Relaxed point defects in CuInHg2Se4 (I-42m)

Each is one defect in a periodic cell, named by the atoms that it adds and removes. Nearby atoms may have rearranged, and its site needn't be the most stable one. Unless it was free, the lattice is the bulk crystal's, which may come from another functional.

Cu in place of one Se atom (Cu7Hg12In6Se23, charge -1), relaxed in r2SCAN:
48
Lattice="2.979 -8.9369 -6.0754 2.979 8.9369 -6.0754 8.9369 -2.979 6.0754" pbc="T T T"
Hg 6.086 -2.903 -9.073
Hg 6.423 2.472 -9.074
Hg 8.457 0.463 -9.05
Se 4.398 -4.235 -7.536
Se 7.6 -1.561 -7.369
Se 4.408 1.594 -7.384
In 5.69 -6.159 -6.159
Cu 2.974 3.023 -6.064
Cu 8.94 -3.061 -6.031
In 5.937 -0.055 -6.016
In 11.964 0.019 -5.977
Cu 4.143 -7.807 -5.105
Se 7.439 -4.494 -4.79
Se 4.364 -1.637 -4.651
Se 10.336 -1.602 -4.657
Se 7.581 1.576 -4.725
Se 4.405 4.435 -4.703
Se 13.474 -4.349 -4.644
Hg 8.861 -5.919 -3.067
Hg 6.032 -3.075 -3.054
Hg 3.128 0.113 -3.07
Hg 6.032 3.021 -3.092
Hg 8.911 0.001 -3.013
Hg 11.887 -2.916 -2.914
Se 10.56 -10.408 -1.413
Se 1.491 -1.364 -1.432
Se 7.335 -1.423 -1.361
Se 10.532 1.435 -1.403
Se 4.661 1.477 -1.448
Se 7.405 4.608 -1.41
Se 7.425 -7.374 -1.335
Se 10.487 -4.599 -1.348
Se 4.558 -4.537 -1.345
Cu 11.594 5.635 -0.352
Cu 6.036 -5.899 0.011
In 8.933 -2.988 0.025
Cu 5.888 -0.013 -0.003
In 8.944 3.004 -0.012
Cu 11.867 -6.037 0.054
In 3.043 -2.905 0.052
Se 7.343 1.431 1.341
Se 10.518 -1.386 1.381
Se 10.711 -7.553 1.546
Se 7.381 -4.522 1.489
Se 4.398 -1.177 1.497
Hg 9.07 -6.024 2.986
Hg 5.905 -2.8 2.993
Hg 9.021 0.16 2.986

Cu in place of one Se atom (Cu7Hg12In6Se23, charge -3), relaxed in r2SCAN:
48
Lattice="2.979 -8.9369 -6.0754 2.979 8.9369 -6.0754 8.9369 -2.979 6.0754" pbc="T T T"
Hg 7.611 -0.178 -10.195
Hg 6.214 -2.881 -8.991
Se 4.437 -4.135 -7.523
Se 7.729 -1.405 -7.398
Se 4.544 1.669 -7.417
Cu 3.036 2.982 -6.078
Cu 8.96 -2.983 -6.045
In 5.988 -0.031 -6.046
In 5.708 -5.996 -5.934
Cu 3.557 -7.231 -5.555
Se 7.528 -4.385 -4.7
Se 10.416 -1.581 -4.669
Se 7.584 1.586 -4.661
Se 4.44 4.439 -4.68
Se 13.341 -4.533 -4.592
Se 4.391 -1.576 -4.635
Hg 3.857 -6.367 -3.143
Hg 5.988 -3.046 -2.977
Hg 8.979 -0.024 -3.036
Hg 5.979 2.98 -3.02
Hg 8.755 -5.983 -2.917
Hg 12.011 -2.83 -2.895
Hg 3.087 0.076 -2.942
Se 1.463 -1.54 -1.49
Se 7.25 -7.528 -1.445
Se 10.477 -4.498 -1.391
Se 10.533 1.416 -1.37
Se 7.406 4.574 -1.364
Se 7.36 -1.365 -1.338
Se 4.595 1.493 -1.311
Se 10.768 -10.468 -1.206
Se 4.622 -4.506 -1.228
Cu 11.796 5.425 -0.061
In 8.96 -8.849 -0.021
Cu 6.103 -5.996 0.017
Cu 11.858 -5.923 0.014
In 8.854 2.886 0.038
In 3.126 -2.862 0.119
In 8.939 -2.948 0.051
Cu 5.879 -0.039 0.052
Se 10.657 -7.496 1.401
Se 10.562 -1.381 1.417
Se 7.381 -4.52 1.461
Se 7.296 1.356 1.461
Se 4.494 -1.198 1.624
Hg 9.039 -6.097 2.894
Hg 5.976 -2.839 3.086
Hg 9.082 0.15 3.072

Cu in place of one Se atom (Cu7Hg12In6Se23, charge -2, atomic moments summing to 0.7 μB), relaxed in r2SCAN:
48
Lattice="2.979 -8.9369 -6.0754 2.979 8.9369 -6.0754 8.9369 -2.979 6.0754" pbc="T T T"
Hg 7.576 -0.106 -10.142
Hg 6.21 -2.89 -8.975
Se 4.428 -4.168 -7.525
Se 4.593 1.672 -7.478
Se 7.739 -1.41 -7.413
Cu 8.977 -2.966 -6.052
In 6.009 -0.024 -6.055
Cu 3.079 2.965 -6.094
Cu 9.084 2.871 -6.028
In 5.693 -5.917 -5.859
Cu 3.503 -7.183 -5.549
Se 7.564 -4.374 -4.687
Se 10.416 -1.585 -4.654
Se 4.438 4.407 -4.666
Se 13.372 -4.541 -4.592
Se 4.393 -1.557 -4.645
Se 7.56 1.583 -4.623
Hg 3.713 -6.165 -3.215
Hg 6.033 -2.978 -3.018
Hg 8.972 -0.026 -3.024
Hg 3.103 0.1 -2.955
Hg 5.95 2.965 -2.962
Hg 8.767 -5.984 -2.888
Hg 12.02 -2.855 -2.91
Se 7.263 -7.558 -1.451
Se 1.509 -1.536 -1.461
Se 10.495 -4.499 -1.384
Se 10.541 1.392 -1.36
Se 7.418 4.572 -1.353
Se 4.706 -4.545 -1.27
Se 7.353 -1.354 -1.322
Se 10.749 -10.48 -1.221
Se 4.523 1.51 -1.247
Cu 11.81 5.441 -0.074
In 8.953 -8.875 -0.007
Cu 11.883 -5.923 0.016
In 8.953 -2.942 0.041
In 8.871 2.876 0.047
In 3.127 -2.958 0.094
Cu 5.856 -0.028 0.056
Se 10.638 -7.465 1.399
Se 7.42 -4.558 1.442
Se 10.577 -1.376 1.403
Se 7.28 1.363 1.456
Se 4.459 -1.25 1.572
Hg 9.037 -6.096 2.965
Hg 5.927 -2.941 2.987
Hg 9.058 0.142 3.041

Cu in place of one In atom (Cu7Hg12In5Se24, charge -2), relaxed in r2SCAN:
48
Lattice="2.979 -8.9369 -6.0754 2.979 8.9369 -6.0754 8.9369 -2.979 6.0754" pbc="T T T"
Cu 5.953 -0.001 -12.137
Hg 6.089 -2.888 -9.044
Hg 8.831 -0.105 -9.034
Hg 5.854 2.896 -9.012
Se 4.394 -4.368 -7.463
Se 7.434 -1.475 -7.311
Se 4.488 1.465 -7.308
In 5.957 -5.967 -6.072
Cu 8.89 -2.963 -6.127
Cu 5.959 -0.007 -6.08
In 11.898 -0.001 -6.054
Cu 3.005 2.935 -6.119
In 5.955 5.931 -6.071
Cu 3.014 -2.937 -6.031
Cu 8.901 2.923 -6.036
Se 4.488 -1.476 -4.836
Se 7.419 1.467 -4.838
Se 4.378 -7.528 -4.669
Se 7.519 -4.373 -4.685
Se 13.484 -4.379 -4.659
Se 10.325 -1.599 -4.689
Se 4.355 4.38 -4.686
Hg 5.829 -2.887 -3.099
Hg 3.085 -0.115 -3.12
Hg 8.855 0.12 -3.134
Hg 6.053 2.891 -3.134
Hg 8.924 -5.931 -3.033
Hg 11.981 -2.826 -2.963
Hg 8.915 5.959 -3.043
Se 10.504 -10.508 -1.391
Se 7.36 -7.374 -1.4
Se 4.572 -4.555 -1.39
Se 10.524 -4.551 -1.391
Se 1.424 -1.39 -1.393
Se 7.373 -1.409 -1.414
Se 4.551 1.404 -1.404
Se 10.502 1.386 -1.398
Se 7.346 4.531 -1.398
In 8.936 -2.977 -0.012
Cu 5.966 -0.004 -0.015
In 8.956 2.991 0.008
Se 10.535 -7.372 1.392
Se 7.352 -4.567 1.383
Se 4.534 -1.387 1.388
Se 10.516 -1.418 1.393
Se 7.362 1.406 1.385
Hg 8.951 -5.963 3.044
Hg 8.97 0.013 3.042

Cu in place of one In atom (Cu7Hg12In5Se24, charge -1, atomic moments summing to 0.8 μB), relaxed in r2SCAN:
48
Lattice="2.979 -8.9369 -6.0754 2.979 8.9369 -6.0754 8.9369 -2.979 6.0754" pbc="T T T"
Cu 5.954 0 -12.142
Hg 8.85 -0.08 -9.052
Hg 6.06 -2.902 -9.044
Hg 5.873 2.921 -9.037
Se 4.393 -4.373 -7.463
Se 7.427 -1.464 -7.328
Se 4.497 1.465 -7.33
In 5.955 -5.97 -6.069
Cu 8.887 -2.961 -6.114
Cu 5.958 -0.001 -6.064
In 11.908 0.004 -6.068
Cu 3.003 2.929 -6.11
In 5.955 5.939 -6.078
Cu 3.027 -2.935 -6.03
Cu 8.902 2.924 -6.044
Se 4.488 -1.479 -4.827
Se 7.426 1.478 -4.827
Se 4.374 -7.532 -4.67
Se 7.511 -4.372 -4.68
Se 13.493 -4.379 -4.665
Se 10.329 -1.591 -4.686
Se 4.358 4.375 -4.682
Hg 5.835 -2.891 -3.084
Hg 3.078 -0.106 -3.105
Hg 8.848 0.097 -3.121
Hg 6.034 2.89 -3.115
Hg 8.936 -5.937 -3.03
Hg 11.973 -2.862 -2.969
Se 10.509 -10.511 -1.393
Se 7.357 -7.37 -1.399
Se 4.567 -4.557 -1.387
Se 10.527 -4.555 -1.389
Se 1.421 -1.392 -1.395
Se 7.367 -1.409 -1.408
Se 4.55 1.4 -1.4
Se 10.513 1.38 -1.408
Se 7.34 4.544 -1.404
In 8.931 -2.983 -0.011
Cu 5.963 -0.005 -0.012
In 8.952 2.985 0.014
Se 10.537 -7.371 1.387
Se 7.347 -4.569 1.382
Se 4.528 -1.386 1.392
Se 10.519 -1.426 1.395
Se 7.359 1.401 1.383
Hg 8.958 -5.952 3.031
Hg 5.948 -2.969 3.023
Hg 8.962 0.016 3.046

Hg in place of one Se atom (Cu6Hg13In6Se23, charge +2), relaxed in r2SCAN:
48
Lattice="2.979 -8.9369 -6.0754 2.979 8.9369 -6.0754 8.9369 -2.979 6.0754" pbc="T T T"
Hg 5.98 -3.006 -9.181
Hg 5.741 3.221 -8.865
Hg 9.177 -0.249 -8.841
Se 4.373 -4.353 -7.465
Se 4.364 1.513 -7.463
Se 7.478 -1.633 -7.434
In 6.134 -5.775 -6.217
Cu 2.987 -2.959 -6.07
Cu 2.995 2.962 -6.091
Cu 8.939 2.973 -6.076
In 5.938 5.961 -6.053
Cu 8.937 -2.989 -6.042
In 5.964 0.003 -6.03
In 11.913 -0.038 -6.038
Hg 4.274 -7.634 -4.813
Se 4.363 -1.57 -4.682
Se 10.301 -1.572 -4.674
Se 7.554 1.578 -4.694
Se 4.388 4.351 -4.705
Se 7.561 -4.356 -4.612
Se 13.461 -4.381 -4.648
Hg 3.001 0.068 -3.061
Hg 6.019 3.013 -3.063
Hg 9.017 -5.982 -3.044
Hg 11.828 -2.984 -3.032
Hg 5.955 -2.886 -3.03
Hg 8.927 0.034 -3.008
Se 10.513 -10.48 -1.428
Se 7.405 -7.335 -1.365
Se 10.509 -4.565 -1.361
Se 4.599 -4.515 -1.367
Se 1.445 -1.412 -1.442
Se 7.374 -1.389 -1.371
Se 4.588 1.419 -1.391
Se 10.549 1.404 -1.396
Se 7.364 4.576 -1.383
Cu 11.641 5.665 -0.283
In 8.944 -2.97 0.01
Cu 5.983 0.022 -0.014
In 8.951 2.976 -0.033
Se 4.545 -1.345 1.35
Se 10.546 -7.372 1.363
Se 7.344 -4.547 1.368
Se 10.528 -1.388 1.371
Se 7.385 1.405 1.363
Hg 8.895 -5.956 2.992
Hg 5.936 -2.989 3.006
Hg 8.982 0.025 2.999

Hg in place of one Se atom (Cu6Hg13In6Se23, charge -2), loosely relaxed in r2SCAN:
48
Lattice="2.979 -8.9369 -6.0754 2.979 8.9369 -6.0754 8.9369 -2.979 6.0754" pbc="T T T"
Hg 6.038 -2.91 -9.16
Hg 8.146 0.717 -8.475
Se 4.361 -4.236 -7.565
Se 4.587 1.7 -7.52
Se 7.493 -1.655 -7.294
Cu 9.052 -3.024 -6.068
Cu 3.059 2.949 -6.149
In 5.839 -0.04 -6.02
Cu 8.986 2.965 -6.02
In 5.627 -5.836 -5.805
Hg 4.669 -8.538 -5.179
Se 13.382 -4.392 -4.679
Se 7.588 -4.297 -4.671
Se 10.386 -1.573 -4.669
Se 7.496 1.567 -4.694
Se 4.402 4.423 -4.733
Se 4.319 -1.593 -4.58
Hg 3.875 -6 -3.475
Hg 8.899 0.002 -3.06
Hg 8.918 -5.897 -3.042
Hg 5.879 2.953 -3.018
Hg 6.019 -3.001 -2.949
Hg 11.96 -2.8 -2.869
Hg 3.01 0.119 -2.946
Se 1.377 -1.606 -1.621
Se 10.548 -10.56 -1.489
Se 10.511 -4.497 -1.36
Se 10.518 1.378 -1.409
Se 7.393 4.551 -1.45
Se 7.52 -7.347 -1.288
Se 7.342 -1.322 -1.318
Se 4.46 1.559 -1.288
Se 4.612 -4.468 -1.232
Cu 11.569 5.475 -0.417
In 9.039 -9.009 0.001
Cu 11.893 -5.95 0.016
In 3.035 -2.861 0.046
In 8.923 -2.939 0.031
Cu 5.808 0.027 0.019
In 8.91 2.948 -0.032
Se 10.711 -7.566 1.389
Se 7.383 -4.541 1.433
Se 10.551 -1.364 1.365
Se 7.314 1.41 1.363
Se 4.386 -1.184 1.528
Hg 8.973 -6.214 2.812
Hg 5.851 -2.856 2.895
Hg 8.983 0.086 3.009

Hg in place of one Se atom (Cu6Hg13In6Se23, charge -1, atomic moments summing to 0.6 μB), relaxed in r2SCAN:
48
Lattice="2.979 -8.9369 -6.0754 2.979 8.9369 -6.0754 8.9369 -2.979 6.0754" pbc="T T T"
Hg 6.055 -2.882 -9.157
Hg 6.287 2.719 -9.004
Hg 8.237 0.809 -8.542
Se 4.445 -4.283 -7.536
Se 7.557 -1.593 -7.383
Se 4.368 1.538 -7.384
In 6.008 -5.929 -6.116
Cu 9.035 -3.006 -6.096
Cu 3.017 -3.066 -6.022
In 5.89 -0.101 -6.001
In 12.015 -0.079 -6.02
Hg 4.355 -7.922 -5.208
Se 7.558 1.539 -4.751
Se 13.397 -4.407 -4.698
Se 7.613 -4.339 -4.679
Se 10.359 -1.59 -4.657
Se 4.393 4.439 -4.75
Se 4.342 -1.641 -4.585
Hg 6.018 3.048 -3.159
Hg 8.977 -5.962 -3.074
Hg 6.01 -3.031 -2.996
Hg 8.9 0.001 -3.025
Hg 3.019 0.113 -3.003
Hg 11.872 -2.965 -2.939
Se 10.487 -10.538 -1.508
Se 1.407 -1.49 -1.544
Se 4.693 1.46 -1.483
Se 7.409 4.582 -1.467
Se 10.531 1.4 -1.423
Se 7.55 -7.327 -1.264
Se 10.525 -4.617 -1.308
Se 7.37 -1.412 -1.338
Se 4.602 -4.463 -1.246
Cu 11.578 5.567 -0.381
Cu 6.047 -5.924 0.044
In 8.945 -3.004 0.036
In 3.022 -2.839 0.045
Cu 5.857 -0.058 0.001
Cu 11.903 0.012 -0.001
In 8.899 2.943 -0.049
Se 7.332 1.353 1.336
Se 10.508 -1.384 1.394
Se 10.755 -7.609 1.481
Se 7.364 -4.51 1.489
Se 4.283 -1.087 1.489
Hg 5.77 -2.757 2.844
Hg 9.027 -6.111 2.873
Hg 8.984 0.092 3.05

Hg in place of one In atom (Cu6Hg13In5Se24, charge -1), loosely relaxed in r2SCAN:
48
Lattice="2.979 -8.9369 -6.0754 2.979 8.9369 -6.0754 8.9369 -2.979 6.0754" pbc="T T T"
Hg 6.009 -2.946 -9.11
Hg 8.897 -0.05 -9.102
Hg 5.916 2.955 -9.086
Se 4.389 -4.378 -7.475
Se 7.579 -1.632 -7.475
Se 4.33 1.618 -7.477
In 5.955 -5.957 -6.076
Cu 8.944 -3.015 -6.087
Cu 14.887 -2.976 -6.064
Hg 5.956 0 -6.067
In 11.888 -0.011 -6.069
In 5.959 5.934 -6.069
Se 4.378 -7.528 -4.686
Se 7.522 -4.378 -4.684
Se 13.481 -4.377 -4.675
Se 4.327 -1.633 -4.679
Se 10.304 -1.586 -4.695
Se 7.58 1.628 -4.68
Se 4.38 4.366 -4.683
Hg 8.918 0.059 -3.059
Hg 5.997 2.949 -3.055
Hg 8.928 -5.945 -3.039
Hg 5.906 -2.943 -3.041
Hg 11.92 -2.912 -3.028
Hg 3.013 -0.054 -3.049
Se 10.506 -10.511 -1.385
Se 7.357 -7.372 -1.41
Se 4.558 -4.567 -1.388
Se 10.515 -4.554 -1.398
Se 1.403 -1.405 -1.367
Se 7.378 -1.406 -1.4
Se 4.551 1.403 -1.388
Se 10.514 1.411 -1.376
Se 7.379 4.542 -1.39
Cu 5.982 -5.951 -0.003
Cu 11.895 -5.975 -0.006
In 8.954 -2.968 -0.002
Cu 5.97 -0.001 -0.012
Cu 11.904 0.007 0.007
In 8.945 2.982 0.01
Se 10.496 -7.374 1.376
Se 7.375 -4.544 1.381
Se 4.559 -1.401 1.368
Se 10.519 -1.403 1.406
Se 7.357 1.401 1.386
Hg 8.947 -5.955 3.043
Hg 5.951 -2.971 3.03
Hg 8.942 0.007 3.044

In in place of one Se atom (Cu6Hg12In7Se23, charge +1), loosely relaxed in r2SCAN:
48
Lattice="2.979 -8.9369 -6.0754 2.979 8.9369 -6.0754 8.9369 -2.979 6.0754" pbc="T T T"
Hg 6.043 -2.944 -9.158
Hg 8.801 -0.027 -8.882
Hg 5.893 2.917 -8.862
Se 4.395 -4.244 -7.552
Se 7.496 -1.687 -7.311
Se 4.304 1.499 -7.335
In 5.852 -6.01 -6.225
Cu 9.007 -3.04 -6.016
In 5.953 -0.041 -5.979
In 11.94 0.007 -6.011
In 4.188 -7.75 -4.755
Se 7.495 -4.439 -4.774
Se 13.456 -4.369 -4.655
Se 10.341 -1.571 -4.658
Se 7.589 1.581 -4.73
Se 4.418 4.413 -4.719
Se 4.35 -1.611 -4.648
Hg 8.909 -5.923 -3.11
Hg 6.036 -3.001 -3.098
Hg 3.108 0.12 -3.056
Hg 6.051 3.026 -3.11
Hg 11.846 -2.972 -2.983
Hg 8.911 0.019 -3.017
Se 4.681 1.472 -1.458
Se 10.553 -10.429 -1.413
Se 7.423 -7.36 -1.378
Se 10.479 -4.602 -1.373
Se 4.594 -4.52 -1.377
Se 1.482 -1.364 -1.432
Se 7.355 -1.421 -1.39
Se 10.539 1.418 -1.402
Se 7.405 4.6 -1.418
Cu 11.618 5.651 -0.313
Cu 11.91 -5.964 -0.002
Cu 6.011 -5.935 -0.031
In 8.957 -2.967 0.001
In 3.026 -2.925 0.032
Cu 5.966 0.01 -0.043
Cu 11.89 0.042 0.042
In 8.934 2.98 -0.031
Se 7.361 1.417 1.345
Se 10.639 -7.422 1.445
Se 7.372 -4.539 1.396
Se 10.511 -1.386 1.397
Se 4.513 -1.241 1.415
Hg 8.951 -5.978 3.002
Hg 5.952 -2.916 2.987
Hg 9.006 0.13 2.999

In in place of one Se atom (Cu6Hg12In7Se23, charge +3), relaxed in r2SCAN:
48
Lattice="2.979 -8.9369 -6.0754 2.979 8.9369 -6.0754 8.9369 -2.979 6.0754" pbc="T T T"
In 6.623 0.684 -10.269
Hg 5.925 -3.044 -9.209
Hg 9.196 -0.262 -8.772
Hg 5.707 3.293 -8.797
Se 4.36 1.476 -7.464
Se 4.36 -4.374 -7.444
Se 7.441 -1.67 -7.425
In 6.414 -5.517 -6.428
Cu 3.005 2.964 -6.103
Cu 8.92 -3.034 -6.04
Cu 3.031 -2.937 -6.031
In 5.963 -0.014 -5.986
In 11.926 -0.012 -6.008
In 5.937 5.961 -6.001
Se 10.286 -1.561 -4.708
Se 7.581 1.558 -4.704
Se 4.384 4.33 -4.689
Se 13.361 -4.413 -4.63
Se 4.346 -1.539 -4.633
Se 7.58 -4.323 -4.522
Hg 6.038 2.948 -3.087
Hg 8.905 5.951 -3.066
Hg 9.039 -6.027 -3.041
Hg 11.686 -2.955 -2.997
Hg 5.896 -2.852 -2.99
Hg 8.921 0.002 -2.997
Hg 2.931 0.09 -3.021
Se 10.497 -10.484 -1.405
Se 1.431 -1.424 -1.4
Se 7.367 -1.392 -1.351
Se 4.597 1.391 -1.374
Se 10.558 1.39 -1.413
Se 7.347 4.556 -1.399
Se 7.411 -7.331 -1.346
Se 10.505 -4.602 -1.33
Se 4.59 -4.506 -1.327
Cu 11.545 5.582 -0.326
In 8.893 2.903 -0.092
Cu 5.964 -5.962 0.002
In 8.931 -2.987 0.014
Cu 5.997 0.012 0.031
Se 10.538 -1.397 1.345
Se 10.571 -7.35 1.382
Se 7.331 -4.547 1.382
Se 4.53 -1.327 1.385
Se 7.405 1.365 1.401
Hg 8.89 -5.936 2.991
Hg 9.016 -0.055 3.017

In in place of one Se atom (Cu6Hg12In7Se23, charge -1), relaxed in r2SCAN:
48
Lattice="2.979 -8.9369 -6.0754 2.979 8.9369 -6.0754 8.9369 -2.979 6.0754" pbc="T T T"
Hg 6.019 -2.92 -9.18
Hg 8.496 0.426 -8.611
Se 4.339 -4.213 -7.555
Se 4.593 1.697 -7.549
Se 7.472 -1.677 -7.296
Cu 3.054 2.959 -6.174
Cu 9.031 -3.027 -6.047
In 5.859 -0.014 -6.03
In 5.649 -5.809 -5.875
In 4.498 -8.361 -5.131
Se 13.355 -4.409 -4.685
Se 7.541 -4.319 -4.668
Se 10.378 -1.583 -4.673
Se 7.519 1.572 -4.702
Se 4.385 4.407 -4.736
Se 4.313 -1.565 -4.605
Hg 3.922 -6.173 -3.23
Hg 8.942 -5.886 -3.057
Hg 8.915 0.002 -3.055
Hg 5.902 2.946 -3.055
Hg 6.001 -2.931 -2.989
Hg 3.018 0.132 -2.952
Hg 11.937 -2.821 -2.868
Se 1.366 -1.572 -1.62
Se 10.528 -10.536 -1.501
Se 10.528 1.396 -1.431
Se 7.359 4.545 -1.442
Se 10.505 -4.511 -1.337
Se 7.336 -1.314 -1.324
Se 4.476 1.569 -1.311
Se 7.513 -7.304 -1.246
Se 4.649 -4.43 -1.235
Cu 11.538 5.498 -0.411
In 9.05 -8.992 0.04
In 2.981 -2.89 0.018
In 8.912 -2.931 0.032
Cu 5.813 0.044 -0.009
In 8.889 2.922 -0.05
Cu 11.867 -5.979 0.067
Cu 6.011 -5.915 0.096
Se 10.562 -1.363 1.347
Se 10.754 -7.615 1.447
Se 7.305 1.395 1.375
Se 7.378 -4.498 1.475
Se 4.349 -1.167 1.473
Hg 8.997 -6.206 2.777
Hg 5.792 -2.848 2.934
Hg 9.022 0.082 2.992

In in place of one Se atom (Cu6Hg12In7Se23, charge -3), relaxed in r2SCAN:
48
Lattice="2.979 -8.9369 -6.0754 2.979 8.9369 -6.0754 8.9369 -2.979 6.0754" pbc="T T T"
Hg 6.014 -2.902 -9.006
Se 7.602 -1.473 -7.453
Se 4.448 -4.331 -7.425
Se 4.407 1.622 -7.346
Cu 8.933 -2.967 -6.154
Cu 2.989 -2.974 -6.085
In 5.925 -0.065 -6.057
Cu 8.948 2.998 -5.981
In 5.916 5.979 -6.033
In 5.793 -6.108 -5.7
In 3.992 -8.094 -4.794
Se 13.294 -4.572 -4.7
Se 7.59 -4.306 -4.675
Se 10.391 -1.6 -4.72
Se 7.525 1.55 -4.688
Se 4.313 4.395 -4.678
Se 4.371 -1.609 -4.611
Hg 3.409 -6.091 -3.128
Hg 8.958 -0.044 -3.087
Hg 11.879 2.831 -3.148
Hg 5.872 2.926 -3.061
Hg 5.988 -8.235 -3.026
Hg 8.946 -5.857 -3.015
Hg 5.981 -3.045 -2.969
Hg 12.037 -2.843 -2.993
Hg 3.021 0.029 -2.946
Se 10.449 -10.596 -1.462
Se 1.342 -1.543 -1.513
Se 10.576 -4.477 -1.376
Se 7.394 -1.399 -1.364
Se 4.561 1.431 -1.354
Se 10.454 1.368 -1.366
Se 7.327 4.51 -1.423
Se 7.586 -7.239 -1.151
Se 4.577 -4.504 -1.248
Cu 11.543 5.52 -0.3
In 8.943 -2.993 0.033
Cu 5.866 -0.081 -0.026
In 8.738 2.825 0.017
In 9.08 -8.959 0.073
Cu 11.836 -0.046 0.053
Se 10.593 -7.362 1.41
Se 7.346 -4.51 1.444
Se 4.427 -1.359 1.397
Se 10.466 -1.422 1.475
Se 7.231 1.269 1.473
Hg 5.807 -2.897 2.943
Hg 8.99 0.082 3.169

In in place of one Se atom (Cu6Hg12In7Se23, charge -2, atomic moments summing to 0.7 μB), relaxed in r2SCAN:
48
Lattice="2.979 -8.9369 -6.0754 2.979 8.9369 -6.0754 8.9369 -2.979 6.0754" pbc="T T T"
Hg 6.026 -2.923 -9.129
Hg 8.612 0.461 -8.717
Se 4.391 -4.27 -7.513
Se 4.549 1.679 -7.483
Se 7.501 -1.642 -7.306
Cu 9.016 -3.024 -6.061
Cu 3.023 2.967 -6.144
In 5.88 -0.027 -6.026
Cu 8.972 3.042 -5.967
In 5.761 -5.917 -5.86
In 4.383 -8.238 -5.033
Se 13.344 -4.461 -4.686
Se 7.561 -4.306 -4.651
Se 10.393 -1.588 -4.678
Se 7.539 1.562 -4.705
Se 4.381 4.426 -4.731
Se 4.327 -1.578 -4.609
Hg 3.744 -6.142 -3.268
Hg 8.944 -0.001 -3.062
Hg 5.934 2.975 -3.081
Hg 8.906 -5.909 -3.045
Hg 5.959 -2.984 -2.966
Hg 3.008 0.105 -2.96
Hg 11.993 -2.835 -2.907
Se 1.334 -1.539 -1.595
Se 10.481 -10.554 -1.5
Se 10.524 -4.505 -1.378
Se 7.375 -1.356 -1.361
Se 10.511 1.408 -1.41
Se 4.56 1.523 -1.389
Se 7.378 4.554 -1.436
Se 7.522 -7.274 -1.195
Se 4.592 -4.466 -1.239
Cu 11.547 5.561 -0.339
Cu 5.871 0.018 -0.054
In 9.047 -8.983 0.04
Cu 11.891 -5.949 0.011
In 8.939 -2.953 0.018
In 2.968 -2.871 0.004
In 8.845 2.901 -0.016
Se 10.691 -7.517 1.394
Se 10.539 -1.365 1.369
Se 4.396 -1.196 1.401
Se 7.287 1.355 1.409
Se 7.379 -4.489 1.455
Hg 8.98 -6.164 2.815
Hg 5.789 -2.834 2.885
Hg 9.004 0.071 3.053

In in place of one Cu atom (Cu5Hg12In7Se24, charge +2), loosely relaxed in r2SCAN:
48
Lattice="2.979 -8.9369 -6.0754 2.979 8.9369 -6.0754 8.9369 -2.979 6.0754" pbc="T T T"
Hg 6.079 -3.057 -9.05
Hg 9.045 -0.119 -9.017
Hg 5.844 3.103 -9.023
Se 4.377 -4.365 -7.449
Se 7.535 -1.58 -7.43
Se 4.39 1.575 -7.443
In 2.979 -8.935 -6.074
In 5.995 -5.921 -6.108
Cu 2.982 -2.954 -6.077
Cu 8.928 -2.983 -6.06
Cu 2.979 2.964 -6.076
Cu 8.926 2.96 -6.097
In 5.957 -0.002 -6.049
In 11.881 0.037 -6.032
In 5.991 5.919 -6.027
Se 7.533 -4.369 -4.683
Se 4.38 -1.59 -4.691
Se 10.316 -1.571 -4.702
Se 7.538 1.584 -4.697
Se 4.372 4.357 -4.698
Se 4.461 -7.453 -4.559
Se 13.392 -4.462 -4.572
Hg 8.936 -5.935 -3.05
Hg 3.093 0.112 -3.118
Hg 11.775 2.887 -3.118
Hg 8.843 5.83 -3.112
Hg 5.962 -2.96 -3.034
Hg 8.893 0.002 -3.045
Hg 5.968 2.958 -3.05
Hg 11.787 -2.848 -2.943
Se 10.435 -10.429 -1.52
Se 1.479 -1.491 -1.517
Se 7.369 -7.347 -1.396
Se 4.571 -4.551 -1.385
Se 10.507 -4.57 -1.386
Se 7.359 -1.407 -1.389
Se 4.572 1.399 -1.368
Se 10.512 1.37 -1.385
Se 7.333 4.555 -1.38
In 8.894 2.934 -0.06
In 8.932 -2.983 -0.017
Cu 5.977 -0.008 -0.011
Se 7.342 -4.567 1.341
Se 10.52 -7.338 1.367
Se 4.568 -1.396 1.369
Se 10.511 -1.407 1.364
Se 7.335 1.403 1.376
Hg 9.052 0.124 2.936

In in place of one Hg atom (Cu6Hg11In7Se24, charge +1), loosely relaxed in r2SCAN:
48
Lattice="2.979 -8.9369 -6.0754 2.979 8.9369 -6.0754 8.9369 -2.979 6.0754" pbc="T T T"
Hg 5.945 -2.983 -9.117
Hg 8.988 -0.044 -9.065
Se 4.375 -4.39 -7.462
Se 7.53 -1.597 -7.463
Se 4.421 1.593 -7.533
Cu 2.974 -8.915 -6.058
In 5.966 -5.935 -6.078
Cu 2.984 -3.005 -6.054
Cu 8.939 -2.988 -6.075
In 5.984 -0.008 -6.064
In 11.917 -0.031 -6.075
Cu 3.002 2.975 -6.097
Cu 8.922 2.966 -6.096
In 5.918 5.96 -6.061
Se 7.55 -4.388 -4.68
Se 13.498 -4.385 -4.694
Se 4.363 -1.56 -4.701
Se 10.318 -1.576 -4.686
Se 7.526 1.591 -4.687
Se 4.371 4.363 -4.687
Se 4.359 -7.505 -4.625
Hg 11.872 -3.025 -3.081
Hg 5.991 -2.926 -3.09
In 2.983 -5.955 -3.041
Hg 8.973 -5.959 -3.037
Hg 2.974 0.034 -3.044
Hg 8.917 0.007 -3.031
Hg 5.947 2.984 -3.015
Hg 11.848 3.038 -2.986
Hg 8.937 5.951 -3.041
Se 10.524 -10.514 -1.396
Se 7.387 -7.359 -1.38
Se 4.52 -4.575 -1.446
Se 10.532 -4.568 -1.366
Se 1.401 -1.373 -1.382
Se 7.348 -1.412 -1.382
Se 4.542 1.398 -1.369
Se 10.512 1.385 -1.388
Se 7.365 4.555 -1.387
In 8.943 -2.98 -0.001
Cu 5.955 0 0.002
In 8.936 2.971 0
Se 7.345 -4.565 1.359
Se 4.55 -1.412 1.37
Se 10.524 -1.395 1.362
Se 7.356 1.393 1.38
Se 10.532 -7.386 1.459
Hg 8.944 0.005 3.021
